Relaxed surfaces of Sb4As2Mg9 (C2/m)

Miller indices refer to the conventional cell with roughly a = 16.3 Å, b = 4.3 Å, c = 10.2 Å, beta = 100.0°. A slab's termination, or an adsorbate's site, needn't be the most stable one. Unless it was free, the lattice is the bulk crystal's, which may come from another functional.

A (20-1) slab (4 As, 18 Mg and 8 Sb atoms), relaxed in r2SCAN+rVV10:
30
Lattice="4.3012 0 0 2.1506 12.0915 0 0 0 27.2315" pbc="T T F"
Mg 4.301 1.283 7.471
Mg 4.301 9.814 7.499
Sb 2.151 2.718 8.211
Sb 4.301 7.148 8.192
As 2.151 10.98 8.211
Mg 2.151 5.471 8.61
Mg 2.151 8.765 9.704
Mg 2.151 0.115 10.093
Mg 4.301 3.16 10.279
Mg 4.301 6.576 11.095
Sb 2.151 4.836 11.616
Sb 4.301 9.34 11.649
As 4.301 1.014 11.74
Mg 2.151 2.142 12.835
Mg 2.151 10.775 12.782
Mg 2.151 5.422 14.396
Mg 4.301 8.881 14.449
As 4.301 6.55 15.491
Sb 2.151 2.728 15.615
Sb 2.151 10.315 15.583
Mg 4.301 0.988 16.136
Mg 4.301 4.404 16.952
Mg 2.151 7.449 17.139
Mg 4.301 10.89 17.527
Mg 2.151 2.093 18.621
Sb 4.301 0.416 19.04
Sb 2.151 4.846 19.021
As 4.301 8.676 19.021
Mg 2.151 9.841 19.733
Mg 4.301 6.281 19.76

A (11-1) slab (6 As, 27 Mg and 12 Sb atoms), relaxed in r2SCAN+rVV10 with the first 20 atoms held:
45
Lattice="8.8409 0 0 -3.1722 10.8947 0 0 0 26.0686" pbc="T T F"
Mg 4.831 1.487 10.851
As 6.897 2.978 10.872
Mg 0.331 4.202 11.044
Sb 4.062 6.788 11.12
Mg -2.453 8.612 11.092
Sb -0.486 6.893 12.225
Mg 6.029 5.069 12.253
Mg 3.245 9.48 12.301
Mg 1.917 1.3 12.494
As 5.52 10.703 12.473
Mg 2.285 6.219 13.201
Sb 4.461 0.473 13.464
Mg 7.272 2.09 13.639
Sb 1.241 3.707 13.814
Mg 0.245 8.856 14.076
Mg 3.785 2.88 14.783
As 5.851 4.372 14.805
Mg -0.715 5.595 14.976
Mg 5.341 10.006 15.025
Sb 3.016 8.182 15.052
Sb 4.994 5.741 6.945
Mg -1.625 7.326 7.695
Sb 0.449 5.588 8.317
Mg 4.291 8.077 8.418
Mg 6.722 4.481 8.731
As -2.423 9.594 8.66
Mg 3.142 4.923 8.846
Mg -0.214 10.77 8.816
Sb 2.402 10.038 9.406
Sb 2.314 2.361 9.883
Mg 8.46 0.787 9.978
Mg 1.315 7.542 10.071
Mg 5.383 0.112 16.119
Mg 4.91 6.366 16.299
Mg 0.919 2.773 16.365
Sb -1.548 8.417 16.396
As 7.749 1.127 16.619
Mg 1.152 7.513 16.952
Mg 6.437 3.53 17.291
Sb 3.349 1.604 17.53
Mg 1.103 0.006 17.598
Sb 0.421 5.072 17.94
Mg 2.969 4.123 18.563
Mg -1.704 6.642 18.586
As 5.094 5.335 18.721
